Relaxed crystal structures

Rb3PbF7 (Cm), relaxed in r2SCAN+rVV10:
{"group": "Cm", "cell": {"a": 9.197, "b": 8.547, "c": 6.947, "beta": 128.92}, "sites": [["Rb", "2a", 0, 0, 0], ["Rb", "4b", 0.0123, 0.2669, 0.5731], ["Pb", "2a", 0.5511, 0, 0.121], ["F", "2a", 0.3736, 0, 0.2162], ["F", "2a", 0.707, 0, 0.9942], ["F", "2a", 0.8205, 0, 0.4943], ["F", "4b", 0.1159, 0.2673, 0.2671], ["F", "4b", 0.3682, 0.1538, 0.8175]]}

RbPbF3 (R3c), relaxed in r2SCAN+rVV10:
{"group": "R3c", "cell": {"a": 6.767, "c": 15.04}, "sites": [["Rb", "6a", 0, 0, 0.275], ["Pb", "6a", 0, 0, 0.025], ["F", "18b", 0.1017, 0.3883, 0.0914]]}

RbF3 (R-3m), relaxed in r2SCAN+rVV10:
{"group": "R-3m", "cell": {"a": 4.969, "c": 8.925}, "sites": [["Rb", "3a", 0, 0, 0], ["F", "3b", 0, 0, 0.5], ["F", "6c", 0, 0, 0.3079]]}

RbF3 (R-3m), relaxed in PBE0:
{"group": "R-3m", "cell": {"a": 5.181, "c": 9.05}, "sites": [["Rb", "3a", 0, 0, 0], ["F", "3b", 0, 0, 0.5], ["F", "6c", 0, 0, 0.3135]]}

RbF (Fm-3m), relaxed in PBE0:
{"group": "Fm-3m", "cell": {"a": 5.686}, "sites": [["Rb", "4a", 0, 0, 0], ["F", "4b", 0.5, 0.5, 0.5]]}

RbF3 (I4/mcm), relaxed in r2SCAN+rVV10:
{"group": "I4/mcm", "cell": {"a": 6.137, "c": 7.297}, "sites": [["Rb", "4a", 0, 0, 0.25], ["F", "4d", 0, 0.5, 0], ["F", "8h", 0.1971, 0.6971, 0]]}

RbF3 (Ibam), relaxed in r2SCAN+rVV10:
{"group": "Ibam", "cell": {"a": 6.354, "b": 5.926, "c": 7.289}, "sites": [["Rb", "4a", 0, 0, 0.25], ["F", "4d", 0, 0.5, 0], ["F", "8j", 0.1992, 0.6941, 0]]}

RbF3 (I41/amd), relaxed in r2SCAN+rVV10:
{"group": "I4_1/amd", "origin": 1, "cell": {"a": 5.594, "c": 8.812}, "sites": [["Rb", "4a", 0, 0, 0], ["F", "4b", 0, 0, 0.5], ["F", "8e", 0, 0, 0.3064]]}

RbF3 (Pnnm), relaxed in r2SCAN+rVV10:
{"group": "Pnnm", "cell": {"a": 4.307, "b": 7.756, "c": 4.437}, "sites": [["Rb", "2a", 0, 0, 0], ["F", "2c", 0, 0.5, 0], ["F", "4g", 0.2535, 0.3292, 0]]}

RbF3 (Cmcm), relaxed in r2SCAN+rVV10:
{"group": "Cmcm", "cell": {"a": 4.998, "b": 6.305, "c": 8.213}, "sites": [["Rb", "4c", 0, 0.6414, 0.25], ["F", "4a", 0, 0, 0], ["F", "8f", 0, 0.2477, 0.0856]]}
